Relaxed structures from a DFT study of these cases:
- an O vacancy near the interface of amorphous SiO2 on amorphous InGaZnO4
- an O vacancy with 2 N in place of 2 O beside it near the interface of amorphous SiO2 on amorphous InGaZnO4

They can include metastable forms and reference structures, such as a clean host or a free molecule. Learned potentials proposed many of the starting structures, and made any amorphous part.

A periodic cell (Ga20In20N2O147Si35Zn20, charge +3, net moment 1 μB), relaxed in r2SCAN:
244
Lattice="11 0 0 0 11 0 0 0 26.3236" pbc="T T T"
Si 9.443 10.111 0.095
O 4.782 10.277 0.177
O 7.784 10.103 0.266
Zn 8.869 2.095 0.377
O 10.038 0.576 0.513
O 6.818 1.905 0.497
Zn 0.579 5.769 0.482
O 1.704 7.429 0.571
O 2.048 2.448 0.685
O 4.713 3.672 0.708
Ga 6.318 0.154 0.788
O 2.05 10.339 0.761
O 9.678 6.009 0.935
In 5.561 5.796 1.116
O 6.802 7.487 1.143
O 10.185 9.051 1.076
In 0.922 0.878 1.584
In 8.823 7.604 1.797
O 9.184 3.29 1.87
Zn 2.955 3.757 1.944
Ga 1.026 8.697 1.893
O 1.123 4.786 2.177
O 6.091 10.868 2.565
O 4.212 5.524 2.68
Zn 4.562 9.558 2.72
Ga 10.717 3.708 2.76
O 2.719 8.628 2.876
Zn 7.877 2.614 2.993
O 10.964 7.528 3.076
O 0.607 10.34 3.082
O 0.492 2.105 3.226
O 3.551 0.103 3.465
O 8.219 8.686 3.456
O 6.158 2.884 3.574
O 3.486 3.082 3.708
O 6.811 5.519 3.67
Zn 3.609 7.098 3.723
Zn 7.604 10.451 3.785
Ga 5.192 4.437 3.88
Zn 0.806 5.958 3.867
O 8.555 1.149 4.079
In 5.094 1.236 4.13
Ga 2.172 10.122 4.098
O 5.131 8.315 4.241
Zn 6.838 7.423 4.335
O 10.284 4.53 4.413
In 10.595 0.789 4.654
In 9.911 8.265 4.759
O 2.375 6.247 4.982
Ga 2.591 2.336 5.135
In 8.297 5.002 5.117
O 6.412 10.998 5.343
O 1.633 0.779 5.411
O 8.376 7.007 5.536
O 1.86 9.167 5.593
O 9.842 10.1 5.642
O 4.808 4.815 5.672
Zn 5.298 9.361 5.919
O 4.267 2.001 6.021
O 0.098 7.039 6.061
In 7.828 1.364 6.228
O 7.314 3.504 6.261
O 1.762 3.633 6.251
Zn 10.777 3.707 6.291
Ga 3.064 5.04 6.321
O 9.915 1.931 6.395
Ga 1.825 7.594 6.484
Ga 5.44 3.531 6.939
O 4.016 10.214 7.035
O 9.377 4.91 7.168
O 6.159 8.099 7.18
In 1.927 10.553 7.246
O 3.128 6.559 7.424
Ga 10.052 6.648 7.511
Zn 9.89 9.97 7.554
Ga 4.534 0.841 7.66
O 6.079 1.89 7.772
O 3.757 3.974 7.944
O 7.934 10.648 7.938
Zn 5.179 6.628 7.959
O 9.251 8.183 8.11
O 1.549 8.619 8.204
Ga 7.501 8.783 8.168
Ga 7.959 4.135 8.258
O 0.205 0.03 8.422
O 2.792 1.23 8.382
Zn 10.228 1.706 8.437
O 6.163 4.804 8.356
Ga 2.246 3.015 8.473
O 0.394 3.284 8.725
O 0.397 6.133 8.731
O 8.402 2.384 8.806
Ga 7.13 0.915 9.148
O 5.354 0.168 9.33
In 2.262 6.992 9.438
Ga 10.634 4.747 9.648
O 4.451 7.5 9.598
O 8.764 5.205 9.717
Zn 4.753 4.128 9.881
Zn 0.844 9.584 9.939
O 7.211 8.399 9.999
In 4.79 9.424 10.081
O 2.893 3.056 10.267
O 2.763 10.061 10.543
O 3.384 5.539 10.631
Ga 7.831 6.592 10.642
O 7.643 0.394 10.846
In 2.923 1.08 10.827
O 10.445 10.368 11.034
O 1.358 7.963 11.144
O 0.36 4.933 11.315
O 6.352 5.862 11.389
Ga 4.696 6.645 11.403
In 8.535 9.572 11.359
O 4.983 1.899 11.53
N 5.8 3.138 11.453
O 9.673 2.342 11.604
Zn 2.191 4.288 11.566
O 9.011 7.45 11.774
Ga 10.692 0.855 12.138
In 7.667 2.076 12.088
O 4.704 8.459 12.057
O 1.375 1.634 12.201
In 0.146 6.899 12.482
Zn 10.336 3.816 12.623
O 3.733 0.145 12.746
In 2.663 9.137 12.751
Si 4.802 1.272 13.087
O 4.293 5.905 13.187
O 7.406 9.473 13.26
In 5.52 4.223 13.362
O 6.289 0.902 13.461
O 2.141 4.457 13.526
N 10.055 5.416 13.645
O 2.035 7.131 13.631
Ga 5.715 8.765 13.618
O 9.779 10.935 13.557
Zn 8.463 7.773 13.769
O 1.247 10.159 13.813
O 4.186 2.534 13.907
O 10.305 8.327 13.858
In 1.997 2.36 14.142
Si 2.89 5.828 14.056
O 8.344 2.13 14.199
O 10.907 2.738 14.194
O 6.564 7.297 14.319
Si 10.767 9.81 14.291
Zn 7.838 0.157 14.36
O 4.181 9.133 14.57
O 6.506 4.756 15.024
Si 9.595 2.542 15.14
Si 9.766 5.373 15.346
Si 6.895 6.22 15.505
O 8.55 6.451 15.518
O 3.346 5.682 15.605
O 9.253 3.946 15.867
O 10.404 9.923 15.875
O 2.108 1.991 16.079
O 0.094 5.77 16.146
Si 4.18 9.666 16.122
O 5.511 10.608 16.177
O 9.939 1.477 16.299
O 7.974 10.854 16.438
O 2.872 10.492 16.524
Si 9.606 10.981 16.78
O 6.417 6.724 16.945
O 4.433 3.741 17.034
Si 3.5 5.057 17.108
O 4.419 8.448 17.125
Si 2.507 0.944 17.202
Si 6.556 0.208 17.253
O 6.312 1.797 17.38
O 2.01 4.758 17.664
Si 0.574 5.506 17.673
Si 5.25 7.312 17.908
Si 4.974 2.54 17.976
O 3.821 1.411 18.055
O 4.217 6.091 18.134
O 1.303 0.763 18.256
O 0.679 6.986 18.305
O 9.896 10.745 18.33
O 10.507 4.619 18.496
O 6.565 10.477 18.68
Si 10.96 0.704 19.131
O 5.935 7.976 19.23
O 10.157 2.098 19.259
O 5.382 3.113 19.43
O 2.693 8.093 19.601
Si 1.239 7.401 19.748
Si 10.349 3.612 19.754
Si 5.986 9.504 19.848
O 4.459 9.887 20.221
O 3.177 4.053 20.473
O 0.265 8.47 20.468
O 0.318 0.108 20.574
O 0.69 3.589 20.642
Si 4.754 3.859 20.709
O 9.095 4.095 20.677
O 1.402 6.087 20.663
Si 3.43 8.819 20.848
O 5.369 5.352 20.896
Si 1.818 4.605 21.125
O 6.788 9.686 21.233
Si 0.724 9.758 21.351
O 4.155 7.666 21.746
O 2.308 9.628 21.682
O 5 3 22.059
Si 5.098 6.399 22.098
Si 8.853 3.956 22.266
O 6.55 6.96 22.494
O 7.571 3.042 22.587
O 1.966 4.665 22.734
Si 6.852 10.348 22.738
O 6.145 0.803 22.82
O 10.973 9.771 22.761
O 10.233 3.408 22.91
O 8.991 8.04 22.861
Si 6.149 2.397 23.018
O 8.622 5.398 23.037
O 8.446 10.622 22.96
Si 7.953 6.877 23.246
O 4.43 5.545 23.335
Si 9.524 9.497 23.358
Si 2.997 5.019 23.912
O 6.259 9.403 23.898
Si 10.651 3.402 24.47
O 5.814 2.779 24.578
O 0.805 2.288 24.72
O 3.063 3.65 24.816
O 2.451 6.281 24.788
O 7.712 6.917 24.863
O 9.739 9.559 24.954
O 10.977 4.856 25.139
O 2.981 9.018 25.106
O 3.045 0.872 25.162
O 9.184 3.114 25.172
Si 2.293 2.329 25.388
In 8.771 5.201 25.622
In 6.272 8.39 25.637
Si 2.899 7.509 25.751
Si 3.204 10.423 25.925
Si 5.974 3.195 26.133
O 4.453 7.21 26.22
O 6.909 4.537 26.318

A periodic cell (Ga20In20N2O147Si35Zn20, charge +1, net moment 1 μB), relaxed in r2SCAN:
244
Lattice="11 0 0 0 11 0 0 0 26.3236" pbc="T T T"
O 6.886 4.542 0.051
Si 9.432 10.105 0.079
O 7.776 10.114 0.241
O 4.75 10.305 0.179
Zn 8.841 2.069 0.336
O 10.036 0.574 0.456
O 6.803 1.898 0.463
Zn 0.603 5.771 0.462
O 1.715 7.431 0.586
O 2.013 2.446 0.652
O 4.682 3.634 0.72
O 2.018 10.346 0.737
Ga 6.301 0.15 0.782
O 9.715 6 0.963
O 6.895 7.477 1.117
O 10.192 9.06 1.059
In 5.646 5.809 1.286
In 0.901 0.885 1.585
O 9.145 3.288 1.806
Zn 2.933 3.776 1.909
In 8.891 7.603 1.853
Ga 1.012 8.714 1.907
O 1.108 4.782 2.147
O 6.068 10.877 2.555
Ga 10.674 3.724 2.707
O 4.107 5.52 2.658
Zn 4.516 9.588 2.703
O 2.68 8.657 2.877
Zn 7.86 2.62 2.977
O 10.921 7.553 3.088
O 0.58 10.356 3.075
O 0.437 2.12 3.202
O 3.514 0.128 3.441
O 8.199 8.722 3.448
O 6.693 5.544 3.513
O 6.145 2.898 3.586
O 3.483 3.059 3.664
Zn 3.559 7.114 3.715
Zn 7.577 10.475 3.791
Ga 5.079 4.402 3.866
Zn 0.76 5.956 3.858
In 5.067 1.245 4.137
O 8.529 1.166 4.072
Ga 2.14 10.158 4.114
O 5.08 8.338 4.207
O 10.194 4.583 4.315
Zn 6.778 7.449 4.267
In 10.559 0.798 4.661
In 9.845 8.26 4.805
In 8.191 4.993 5.04
O 2.316 6.304 4.966
Ga 2.546 2.361 5.109
O 6.379 0.002 5.338
O 1.609 0.783 5.39
O 8.269 6.987 5.453
O 4.755 4.837 5.647
O 1.839 9.188 5.603
O 9.804 10.11 5.66
Zn 5.258 9.366 5.908
O 4.213 2.006 6.015
O 1.647 3.72 6.01
O 0.044 7.055 6.094
Zn 10.713 3.75 6.174
In 7.79 1.382 6.25
O 7.245 3.535 6.265
Ga 2.98 5.055 6.29
O 9.886 1.97 6.37
Ga 1.776 7.618 6.498
Ga 5.343 3.542 6.952
O 9.346 4.914 7.103
O 4 10.228 7.053
O 6.107 8.083 7.151
In 1.902 10.567 7.26
O 3.077 6.58 7.411
Ga 10.037 6.614 7.566
Zn 9.858 9.96 7.585
Ga 4.502 0.847 7.692
O 6.035 1.896 7.775
O 3.612 3.997 7.817
O 7.878 10.661 7.933
Zn 5.105 6.633 7.962
O 9.181 8.16 8.076
Ga 7.442 8.801 8.13
Ga 7.932 4.126 8.199
O 1.508 8.638 8.23
O 0.175 0.05 8.39
O 2.771 1.225 8.426
Zn 10.242 1.744 8.401
O 6.089 4.753 8.389
Ga 2.291 3.021 8.618
O 8.383 2.375 8.759
O 0.446 3.266 8.815
O 0.382 6.118 8.769
Ga 7.111 0.928 9.174
O 5.296 0.24 9.429
In 2.256 6.999 9.457
O 8.759 5.195 9.643
O 4.407 7.51 9.601
Ga 10.633 4.725 9.702
O 7.116 8.49 9.963
Zn 0.891 9.608 9.992
Zn 5.007 4.216 10.105
In 4.917 9.393 10.121
O 3.113 3.051 10.307
Ga 7.814 6.635 10.498
O 2.841 10.031 10.597
O 3.375 5.546 10.682
In 3.086 1.05 10.846
O 7.66 0.407 10.867
O 10.498 10.472 11.018
O 6.322 5.84 11.159
O 1.381 7.962 11.175
O 0.4 4.908 11.353
Ga 4.692 6.633 11.43
In 8.612 9.592 11.39
O 9.068 7.492 11.513
O 9.69 2.433 11.622
Zn 2.22 4.22 11.57
O 5.028 1.923 11.719
N 5.862 3.151 11.691
Ga 10.752 0.968 12.124
O 4.778 8.415 12.101
O 1.486 1.659 12.167
In 7.715 2.051 12.164
In 0.225 6.829 12.522
Zn 10.222 3.961 12.71
In 2.716 9.124 12.74
O 3.772 0.11 12.835
Si 4.85 1.206 13.232
O 4.404 5.856 13.235
O 7.493 9.406 13.244
O 2.245 4.419 13.543
Zn 8.612 7.3 13.513
O 9.839 10.98 13.524
O 6.331 0.813 13.574
N 9.809 5.602 13.638
O 2.124 7.101 13.629
Ga 5.861 8.65 13.643
In 5.543 4.128 13.659
O 10.288 8.364 13.684
O 1.293 10.122 13.824
In 2.018 2.339 14.148
O 4.242 2.431 14.123
O 10.931 2.662 14.108
Si 2.971 5.801 14.06
O 6.768 7.143 14.245
Si 10.78 9.793 14.214
Zn 7.915 0.048 14.347
O 8.361 2.084 14.252
O 4.329 9.019 14.623
Si 9.667 2.494 15.119
O 6.495 4.766 15.298
Si 9.769 5.391 15.323
O 3.398 5.676 15.622
Si 6.991 6.252 15.617
O 9.383 3.902 15.832
O 10.39 9.855 15.807
O 8.589 6.362 15.912
O 2.066 2.08 16.124
O 0.163 5.743 16.089
Si 4.214 9.668 16.116
O 5.564 10.565 16.239
O 10.026 1.417 16.274
O 2.923 10.592 16.34
O 8.015 10.843 16.478
Si 9.657 10.928 16.744
O 6.327 7.02 16.859
Si 2.54 0.967 17.148
O 4.448 3.743 17.073
Si 3.535 5.072 17.126
Si 6.604 0.206 17.281
O 4.25 8.552 17.266
O 6.346 1.799 17.394
Si 0.591 5.515 17.624
O 2.047 4.803 17.696
Si 5.188 7.414 17.919
O 3.853 1.394 18.026
Si 5 2.529 17.981
O 4.269 6.107 18.142
O 1.39 0.664 18.238
O 0.66 6.994 18.283
O 9.974 10.686 18.294
O 10.544 4.615 18.469
O 6.58 10.521 18.739
Si 0.028 0.658 19.08
O 10.255 2.069 19.171
O 5.901 8.021 19.26
O 5.381 3.087 19.453
O 2.669 8.096 19.606
Si 10.391 3.579 19.696
Si 1.212 7.401 19.728
Si 5.964 9.543 19.881
O 4.43 9.909 20.258
O 3.185 4.089 20.483
O 0.24 8.468 20.46
O 0.348 0.102 20.552
O 0.703 3.583 20.632
O 9.097 3.989 20.598
O 1.371 6.09 20.65
Si 4.758 3.858 20.719
O 5.4 5.339 20.907
Si 3.41 8.812 20.854
Si 1.81 4.62 21.122
O 6.756 9.713 21.273
Si 0.708 9.751 21.344
O 4.134 7.645 21.732
O 2.284 9.598 21.705
O 4.98 2.992 22.068
Si 5.095 6.396 22.096
Si 8.844 3.938 22.19
O 7.557 3.038 22.548
O 6.524 6.992 22.508
O 1.952 4.7 22.732
O 10.939 9.791 22.742
O 8.619 5.418 22.845
O 8.965 8.053 22.827
Si 6.83 10.359 22.781
O 6.125 0.815 22.877
O 10.214 3.413 22.875
Si 6.142 2.416 23.032
O 8.425 10.636 22.988
Si 7.96 6.854 23.197
O 4.423 5.537 23.324
Si 9.501 9.495 23.353
Si 2.995 5.014 23.917
O 6.245 9.404 23.932
Si 10.623 3.421 24.438
O 5.823 2.846 24.575
O 0.779 2.305 24.677
O 3.053 3.625 24.783
O 2.484 6.261 24.83
O 7.746 6.846 24.816
O 9.725 9.517 24.945
O 3.004 0.856 25.125
O 9.156 3.127 25.141
O 10.951 4.871 25.11
O 2.993 8.996 25.117
Si 2.263 2.316 25.362
In 6.304 8.336 25.639
In 8.757 5.182 25.704
Si 2.935 7.497 25.795
Si 3.185 10.421 25.919
Si 5.949 3.208 26.153
O 4.486 7.206 26.277

A periodic cell (Ga20In20N2O147Si35Zn20, charge -1, net moment 1 μB), relaxed in r2SCAN:
244
Lattice="11 0 0 0 11 0 0 0 26.3236" pbc="T T T"
O 4.777 10.325 0.012
Si 9.323 10.072 0.072
O 7.632 9.982 0.153
O 9.787 0.553 0.332
O 6.737 1.9 0.393
Zn 0.481 5.794 0.546
O 1.558 7.503 0.502
Zn 8.867 2.14 0.565
O 4.642 3.756 0.556
Ga 6.29 0.166 0.733
O 2.162 2.533 0.702
O 2.146 10.464 0.815
In 5.404 5.809 0.94
O 9.584 6.048 0.951
O 6.668 7.465 1.12
O 10.008 9.059 1.163
In 8.658 7.561 1.899
Ga 0.923 8.72 1.916
Zn 3.005 3.893 1.986
O 9.058 3.286 2.087
In 1.946 1.031 2.196
O 1.094 4.767 2.16
O 6.066 10.786 2.493
O 4.296 5.418 2.684
Zn 4.644 9.379 2.732
Ga 10.699 3.646 2.797
O 2.713 8.464 2.839
O 5.985 2.858 3.137
O 10.945 7.495 3.079
O 0.434 2.027 3.239
O 0.733 10.241 3.162
O 3.15 2.514 3.426
Zn 7.858 2.568 3.391
O 3.545 10.931 3.364
O 8.142 8.55 3.638
Ga 5.566 4.522 3.79
Zn 3.674 7.003 3.765
Zn 7.492 10.331 3.812
O 7.026 5.644 3.881
Zn 0.815 5.935 3.892
O 8.553 0.925 4.125
In 5.078 1.217 4.052
Ga 2.264 9.857 4.16
O 5.141 8.237 4.29
O 10.343 4.586 4.402
In 10.626 0.642 4.593
Zn 6.863 7.42 4.84
In 9.944 8.227 4.78
O 2.414 6.172 4.963
Ga 2.554 2.176 5.164
O 6.297 10.912 5.301
O 1.693 0.54 5.415
O 4.783 4.578 5.446
In 8.397 4.932 5.378
O 7.275 3.164 5.564
O 2.628 9.049 5.727
O 9.991 10.01 5.739
O 8.617 6.948 5.829
O 4.213 1.781 5.952
Zn 5.128 9.37 5.975
O 1.803 3.591 6.069
O 0.243 7.162 6.095
O 10.107 1.9 6.231
Zn 10.876 3.694 6.186
In 7.947 1.224 6.305
Ga 3.128 4.932 6.26
Ga 1.976 7.542 6.545
Ga 5.631 3.521 6.781
O 6.243 7.976 6.95
O 9.559 4.782 7.221
In 2.112 10.518 7.303
O 3.211 6.437 7.416
Ga 10.048 6.632 7.432
O 6.178 1.868 7.606
O 4.279 10.123 7.574
O 6.572 4.905 7.722
Zn 9.952 9.948 7.676
Ga 4.609 0.928 7.773
O 3.912 3.926 7.759
O 7.905 10.628 7.938
Zn 5.277 6.514 7.976
Ga 7.522 8.759 8.015
Zn 10.528 1.768 8.224
O 9.284 8.165 8.195
O 1.695 8.626 8.241
O 0.36 0.024 8.352
O 8.626 2.232 8.394
O 2.866 1.272 8.457
Ga 2.559 3.099 8.66
Ga 7.913 3.971 8.688
O 0.442 6.176 8.702
O 0.699 3.281 8.858
Ga 7.14 1.181 9.248
In 2.318 6.969 9.466
O 4.501 7.481 9.535
Ga 10.761 4.752 9.612
O 5.287 0.5 9.664
O 8.878 5.169 9.76
O 7.096 8.453 9.838
In 4.862 9.466 9.85
O 6.841 3.041 9.979
Zn 0.968 9.622 9.978
O 3.379 3.089 10.406
Ga 7.832 6.605 10.484
O 2.917 10.059 10.732
Zn 5.241 3.749 10.826
O 3.261 5.7 10.837
O 10.446 10.469 10.805
O 7.781 0.502 10.868
In 3.106 1.081 10.886
O 6.312 5.731 11.022
In 8.578 9.578 11.095
O 1.37 8.018 11.15
O 0.444 4.947 11.318
Ga 4.753 6.631 11.433
O 9.089 7.511 11.431
O 9.655 2.604 11.468
Zn 2.239 4.217 11.564
Ga 10.596 1.025 11.803
O 1.294 1.729 11.877
In 7.675 2.347 11.91
O 4.81 8.457 12.043
In 0.159 6.864 12.425
N 5.75 2.818 12.549
Zn 10.232 4.055 12.656
In 2.699 8.936 12.726
O 3.588 1.109 12.955
O 7.67 9.376 13.009
O 4.509 5.74 13.249
O 9.935 0.115 13.355
O 5.954 0.138 13.526
Si 5.063 1.511 13.532
O 2.391 4.203 13.521
O 2.123 6.924 13.523
Zn 8.579 7.547 13.483
Ga 5.846 9.097 13.531
N 9.721 5.71 13.561
O 10.39 8.466 13.611
O 1.385 10.229 13.718
Zn 7.924 0.113 13.924
In 1.879 2.074 13.944
Si 3.029 5.656 13.97
O 8.214 2.046 14.125
O 10.822 2.753 14.066
Si 10.84 9.932 14.075
In 5.619 4.108 14.242
O 6.701 7.553 14.377
O 4.152 9.176 14.492
O 4.85 2.278 14.929
Si 9.505 2.56 15.002
Si 9.668 5.48 15.239
O 9.107 3.999 15.627
O 3.371 5.63 15.563
O 6.437 5.196 15.654
Si 7.014 6.674 15.716
O 10.387 10.047 15.655
O 1.999 2.075 15.947
O 8.646 6.613 15.852
O 0.081 5.635 16.049
Si 4.068 9.706 16.038
O 9.829 1.552 16.228
O 5.44 10.538 16.253
O 2.775 10.599 16.36
O 7.93 10.813 16.428
Si 9.553 0.015 16.627
O 6.477 7.435 17.029
Si 2.45 1.039 17.061
O 4.426 3.787 17.091
Si 3.523 5.11 17.086
O 4.094 8.517 17.125
Si 6.534 0.186 17.223
O 6.313 1.782 17.381
Si 0.541 5.492 17.58
O 2.034 4.862 17.679
O 3.767 1.438 17.945
Si 4.96 2.522 17.923
Si 5.125 7.54 17.892
O 4.319 6.154 18.038
O 1.289 0.874 18.181
O 0.582 6.99 18.219
O 9.934 10.737 18.165
O 10.516 4.58 18.454
O 6.476 10.537 18.71
Si 10.936 0.698 19.013
O 10.104 2.069 19.232
O 5.658 8.108 19.325
O 5.341 3.049 19.417
O 2.592 8.152 19.559
Si 10.318 3.586 19.712
Si 1.159 7.396 19.659
Si 5.844 9.631 19.888
O 4.322 10.011 20.331
O 0.274 0.041 20.443
O 3.112 3.986 20.425
O 0.156 8.404 20.437
O 1.378 6.057 20.527
O 0.634 3.56 20.638
Si 4.694 3.83 20.661
O 9.078 4.074 20.657
O 5.25 5.347 20.837
Si 3.32 8.846 20.838
Si 1.771 4.595 21.061
O 6.714 9.783 21.232
Si 0.591 9.718 21.298
O 4.04 7.665 21.702
O 2.159 9.574 21.694
O 4.956 3.001 22.022
Si 5.003 6.407 22.036
Si 8.812 3.943 22.248
O 6.471 6.955 22.381
O 7.536 3.002 22.519
O 1.908 4.74 22.659
O 10.804 9.796 22.683
O 8.884 8.021 22.805
Si 6.74 10.351 22.77
O 6.057 0.817 22.872
Si 6.101 2.417 22.997
O 10.159 3.416 22.965
O 8.524 5.394 22.965
O 8.321 10.589 23.088
Si 7.84 6.861 23.192
O 4.36 5.574 23.295
Si 9.418 9.448 23.39
O 6.079 9.334 23.811
Si 2.909 5.081 23.871
O 5.774 2.885 24.513
Si 10.572 3.441 24.54
O 2.36 6.375 24.694
O 0.747 2.359 24.783
O 2.966 3.718 24.758
O 7.571 6.901 24.798
O 9.684 9.371 24.971
O 2.998 0.942 25.102
O 10.912 4.931 25.13
O 2.839 9.108 25.067
O 9.136 3.169 25.285
Si 2.251 2.387 25.412
In 8.706 5.258 25.633
In 6.192 8.454 25.633
Si 2.759 7.594 25.695
Si 3.173 10.499 25.884
Si 5.949 3.216 26.09
O 4.309 7.285 26.17
O 6.877 4.554 26.306

A periodic cell (Ga20In20N2O147Si35Zn20), relaxed in r2SCAN:
244
Lattice="11 0 0 0 11 0 0 0 26.3236" pbc="T T T"
O 6.877 4.545 0.039
O 4.763 10.312 0.05
Si 9.316 10.069 0.108
O 7.623 9.962 0.185
O 9.756 0.547 0.426
O 6.717 1.897 0.413
O 1.553 7.481 0.537
Zn 8.858 2.158 0.614
O 4.625 3.76 0.562
Zn 0.451 5.782 0.608
Ga 6.288 0.16 0.745
O 2.151 2.525 0.723
O 2.13 10.444 0.835
In 5.397 5.803 0.954
O 9.548 6.041 0.996
O 6.64 7.474 1.171
O 10.003 9.035 1.186
In 8.632 7.572 1.928
Ga 0.939 8.71 1.94
Zn 3.022 3.873 2.002
In 1.934 1.014 2.213
O 9.083 3.249 2.182
O 1.091 4.749 2.225
O 6.077 10.784 2.51
O 4.341 5.4 2.727
Zn 4.646 9.378 2.74
Ga 10.714 3.629 2.896
O 2.734 8.448 2.869
O 10.992 7.464 3.118
O 6.029 2.853 3.196
O 0.755 10.237 3.166
O 0.478 2.023 3.335
O 3.171 2.511 3.449
O 3.54 10.922 3.368
Zn 7.892 2.535 3.49
O 8.189 8.547 3.701
Ga 5.617 4.524 3.836
Zn 3.701 6.995 3.794
Zn 7.469 10.311 3.854
O 7.076 5.644 3.958
Zn 0.859 5.907 3.952
In 5.065 1.214 4.053
O 8.581 0.871 4.227
Ga 2.27 9.844 4.189
O 5.167 8.232 4.289
O 10.374 4.559 4.526
In 10.659 0.619 4.659
In 10.005 8.163 4.823
Zn 6.886 7.421 4.892
O 2.467 6.149 5.01
Ga 2.558 2.173 5.184
O 6.251 10.909 5.298
O 1.735 0.525 5.439
O 4.847 4.579 5.503
In 8.436 4.952 5.479
O 7.337 3.18 5.621
O 2.657 9.019 5.752
O 10.368 9.896 5.777
O 8.664 6.957 5.907
O 4.223 1.778 5.957
Zn 5.115 9.362 5.977
O 1.837 3.581 6.14
O 0.286 7.067 6.178
O 10.136 1.875 6.317
Zn 10.896 3.67 6.337
Ga 3.186 4.913 6.305
In 7.961 1.24 6.361
Ga 2.015 7.511 6.599
Ga 5.695 3.551 6.854
O 6.272 7.96 6.911
In 2.085 10.474 7.317
O 9.539 4.805 7.413
O 3.281 6.417 7.461
O 6.183 1.86 7.624
Ga 10.11 6.652 7.569
O 4.309 10.11 7.605
Ga 4.582 0.938 7.737
Zn 9.982 9.919 7.673
O 8.069 10.577 7.683
O 3.955 3.889 7.802
O 6.644 4.934 7.78
Zn 5.388 6.532 8.027
Ga 7.546 8.783 7.968
Zn 10.469 1.682 8.327
O 9.292 8.155 8.3
O 1.769 8.57 8.286
O 2.825 1.231 8.381
O 0.373 10.969 8.448
O 8.595 2.252 8.471
Ga 2.548 3.041 8.615
O 0.695 3.23 8.816
Ga 8.02 4.056 8.78
O 0.539 6.145 8.798
Ga 7.011 1.353 9.339
In 2.498 6.887 9.515
O 4.625 7.453 9.601
O 5.178 0.629 9.683
Ga 10.894 4.683 9.677
O 6.92 8.938 9.694
In 4.875 9.515 9.794
O 6.806 3.177 10.018
Zn 0.958 9.509 9.979
O 9.068 4.931 10.101
O 3.281 3.001 10.381
O 2.919 10.002 10.726
O 7.747 0.547 10.837
Zn 5.128 3.757 10.83
O 3.669 5.502 10.791
In 3.076 1.02 10.875
O 10.408 10.282 10.86
In 8.456 9.526 10.973
O 1.475 7.909 11.151
O 0.644 4.912 11.36
O 9.699 2.445 11.498
O 6.579 5.698 11.515
Ga 4.99 6.637 11.529
Zn 2.439 4.242 11.629
Ga 8.381 5.884 11.613
O 9.136 7.55 11.582
Ga 10.583 0.841 11.834
O 1.263 1.581 11.936
In 7.693 2.361 11.928
O 4.82 8.457 12.079
In 0.165 6.865 12.423
N 5.729 2.784 12.521
Zn 10.531 3.822 12.598
In 2.725 8.898 12.739
O 3.592 1.049 12.936
O 7.619 9.451 12.944
N 9.622 5.484 13.29
O 4.481 5.788 13.319
O 9.951 0.005 13.432
Si 5.042 1.506 13.528
O 2.07 6.88 13.546
Ga 5.784 9.184 13.549
O 5.943 0.148 13.591
O 2.431 4.162 13.574
Zn 8.578 7.921 13.672
O 10.472 8.354 13.82
O 1.409 10.168 13.776
Zn 7.929 0.111 13.933
In 1.91 1.956 13.976
Si 3.006 5.649 14.027
O 8.235 2.012 14.086
O 10.868 2.699 14.15
In 5.565 4.112 14.177
Si 10.883 9.875 14.191
O 6.624 7.721 14.455
O 4.085 9.204 14.501
O 4.781 2.301 14.9
Si 9.493 2.527 15.001
Si 9.586 5.416 15.04
O 9.021 3.985 15.533
O 6.435 5.207 15.547
O 8.62 6.653 15.537
O 3.345 5.662 15.61
Si 6.965 6.691 15.664
O 10.404 10.047 15.753
O 10.977 5.602 15.911
O 1.972 1.948 15.971
Si 4.043 9.657 16.073
O 9.761 1.557 16.262
O 5.393 10.53 16.265
O 7.895 10.793 16.422
O 2.735 10.484 16.496
Si 9.51 0.018 16.677
Si 2.41 0.957 17.131
O 4.353 3.751 17.1
Si 3.473 5.09 17.115
O 6.554 7.285 17.099
O 4.179 8.412 17.078
Si 6.496 0.169 17.23
O 6.263 1.765 17.381
Si 0.447 5.48 17.471
O 1.946 4.859 17.617
Si 4.909 2.496 17.94
Si 5.168 7.453 17.916
O 3.729 1.399 17.986
O 4.303 6.098 18.084
O 0.503 6.976 18.125
O 1.232 0.846 18.237
O 9.85 10.759 18.222
O 10.439 4.573 18.379
O 6.461 10.509 18.71
Si 10.87 0.71 19.066
O 10.052 2.093 19.248
O 5.68 8.069 19.334
O 5.301 3.034 19.424
O 2.538 8.13 19.473
Si 1.09 7.394 19.568
Si 10.282 3.621 19.687
Si 5.821 9.603 19.888
O 0.099 8.422 20.339
O 4.282 9.962 20.272
O 3.103 4.046 20.437
O 0.19 0.056 20.499
O 1.308 6.076 20.471
O 0.619 3.588 20.584
Si 4.68 3.828 20.672
O 9.076 4.127 20.67
Si 3.269 8.801 20.766
O 5.29 5.323 20.85
Si 1.735 4.635 21.038
O 6.657 9.782 21.25
Si 0.54 9.688 21.27
O 3.99 7.619 21.632
O 2.114 9.529 21.629
O 4.931 2.988 22.031
Si 4.973 6.394 22.024
Si 8.793 3.957 22.257
O 6.417 6.972 22.423
O 7.522 2.998 22.501
O 1.85 4.782 22.643
O 10.791 9.71 22.68
Si 6.723 10.352 22.786
O 6.05 0.82 22.907
O 8.843 8.003 22.86
Si 6.09 2.422 23.002
O 10.136 3.433 22.992
O 8.471 5.386 23.009
O 8.313 10.577 23.076
Si 7.786 6.855 23.23
O 4.313 5.564 23.277
Si 9.401 9.435 23.407
O 6.073 9.346 23.847
Si 2.865 5.075 23.859
O 5.782 2.913 24.521
Si 10.545 3.435 24.569
O 2.923 3.703 24.742
O 2.341 6.358 24.72
O 0.713 2.345 24.819
O 7.521 6.888 24.84
O 9.682 9.411 24.991
O 2.978 0.93 25.13
O 2.83 9.089 25.093
O 10.887 4.921 25.18
O 9.11 3.162 25.32
Si 2.226 2.378 25.426
In 8.691 5.262 25.651
Si 2.744 7.574 25.717
In 6.17 8.453 25.659
Si 3.159 10.484 25.904
Si 5.942 3.216 26.104
O 4.298 7.27 26.194
